Relaxed structures from a DFT study of a free-standing 1.9 nm thick (110) film of RuAl (Pm-3m); 9 atomic layers

They can include metastable forms, forms that only their symmetry keeps from distorting, and reference structures, such as a clean host or a free molecule. Many lattices were held, and may come from another functional.

A film (9 Al and 9 Ru atoms), relaxed in PBEsol:
18
Lattice="2.983 0 0 0 4.2186 0 0 0 31.9" pbc="T T F"
Ru 0 0 7.571
Al 1.492 2.109 7.553
Al 1.492 0 9.652
Ru 0 2.109 9.652
Ru 0 0 11.743
Al 1.492 2.109 11.741
Al 1.492 0 13.849
Ru 0 2.109 13.843
Ru 0 0 15.95
Al 1.492 2.109 15.95
Al 1.492 0 18.051
Ru 0 2.109 18.057
Ru 0 0 20.157
Al 1.492 2.109 20.159
Al 1.492 0 22.248
Ru 0 2.109 22.248
Ru 0 0 24.329
Al 1.492 2.109 24.347

A film (9 Al and 9 Ru atoms), relaxed in r2SCAN:
18
Lattice="2.983 0 0 0 4.2186 0 0 0 31.9" pbc="T T F"
Ru 0 0 7.525
Al 1.492 2.109 7.556
Al 1.492 0 9.623
Ru 0 2.109 9.639
Ru 0 0 11.729
Al 1.492 2.109 11.735
Al 1.492 0 13.84
Ru 0 2.109 13.843
Ru 0 0 15.95
Al 1.492 2.109 15.95
Al 1.492 0 18.06
Ru 0 2.109 18.057
Ru 0 0 20.171
Al 1.492 2.109 20.166
Al 1.492 0 22.277
Ru 0 2.109 22.261
Al 1.492 2.109 24.344
Ru 0 0 24.375

A film (9 Al and 9 Ru atoms, net moment 0.8 μB), relaxed in r2SCAN:
18
Lattice="2.983 0 0 0 4.2186 0 0 0 31.9" pbc="T T F"
Ru 0 0 7.524
Al 1.492 2.109 7.555
Al 1.492 0 9.626
Ru 0 2.109 9.637
Ru 0 0 11.73
Al 1.492 2.109 11.734
Al 1.492 0 13.84
Ru 0 2.109 13.843
Ru 0 0 15.95
Al 1.492 2.109 15.95
Al 1.492 0 18.06
Ru 0 2.109 18.057
Ru 0 0 20.17
Al 1.492 2.109 20.166
Al 1.492 0 22.274
Ru 0 2.109 22.263
Al 1.492 2.109 24.345
Ru 0 0 24.376
